Relaxed structures from a DFT study of the gas-phase reaction Hf(CH3)2Cp2 + Si(O)(OSiH3)2 → Hf(OSi(OSiH3)2(cyclo[CHCHCHCHCH]))(CH3)2Cp; second reactant: a molecular model of a silanone, surface modeled: silica

They can include metastable forms and fragments. Learned potentials proposed many of the starting structures.

A free molecule (12 C, 22 H, 1 Hf, 3 O and 3 Si atoms, singlet), relaxed in ωB97X-D3(BJ):
41
pbc="F F F"
Hf 0.651 -1.173 -0.288
C -0.429 -1.857 -2.115
H 0.135 -2.696 -2.564
H -0.439 -1.04 -2.86
H -1.468 -2.197 -1.98
C 2.749 -1.302 -1.012
H 3.042 -2.309 -1.355
H 2.84 -0.619 -1.877
H 3.492 -0.977 -0.261
C -0.839 -2.595 1.144
H -1.895 -2.642 0.878
C -0.236 -1.64 2.001
H -0.744 -0.816 2.5
C 1.154 -1.912 2.044
H 1.901 -1.338 2.595
C 1.409 -3.045 1.226
H 2.383 -3.498 1.048
C 0.176 -3.467 0.671
H 0.032 -4.298 -0.02
O 0.441 0.766 -0.085
Si -0.198 2.247 -0.086
O 0.268 3.031 -1.439
Si 1.334 2.567 -2.604
H 1.362 3.626 -3.641
H 0.898 1.285 -3.217
H 2.693 2.389 -2.032
O 0.343 3.062 1.223
Si 1.248 2.526 2.485
H 1.444 3.659 3.42
H 2.568 2.025 2.021
H 0.546 1.423 3.195
C -2.072 2.197 -0.047
H -2.404 3.241 -0.173
C -2.505 1.24 -1.107
H -2.381 1.412 -2.178
C -2.997 0.121 -0.515
H -3.349 -0.773 -1.032
C -2.987 0.306 0.936
H -3.338 -0.431 1.663
C -2.481 1.532 1.224
H -2.345 1.969 2.215

The reactants' complex (12 C, 22 H, 1 Hf, 3 O and 3 Si atoms, singlet), relaxed in ωB97X-D3(BJ):
41
pbc="F F F"
Hf -1.348 -0.693 -0.428
C -2.886 -1.611 0.921
H -3.173 -0.906 1.721
H -2.549 -2.541 1.415
H -3.802 -1.86 0.358
C -2.557 1.075 -1.116
H -1.998 1.783 -1.754
H -3.436 0.748 -1.697
H -2.931 1.649 -0.25
C -0.413 -2.725 -1.523
H 0.261 -3.366 -0.957
C -0.034 -1.625 -2.341
H 0.985 -1.274 -2.505
C -1.209 -1.077 -2.907
H -1.26 -0.211 -3.566
C -2.314 -1.837 -2.444
H -3.361 -1.65 -2.679
C -1.822 -2.862 -1.602
H -2.422 -3.611 -1.087
C 0.057 -0.762 1.704
H -0.066 -1.582 2.41
C 0.932 -0.743 0.61
H 1.643 -1.512 0.317
C 0.797 0.539 -0.035
H 1.196 0.797 -1.019
C -0.197 1.28 0.687
H -0.525 2.29 0.453
C -0.639 0.483 1.749
H -1.383 0.764 2.493
O 3.756 0.454 0.071
Si 2.769 1.366 0.789
O 2.478 2.887 0.292
Si 2.892 3.554 -1.162
H 4.362 3.636 -1.323
H 2.299 4.913 -1.199
H 2.308 2.743 -2.264
O 2.445 1.337 2.371
Si 2.731 0.269 3.592
H 2.978 -1.095 3.065
H 3.905 0.724 4.376
H 1.531 0.249 4.465
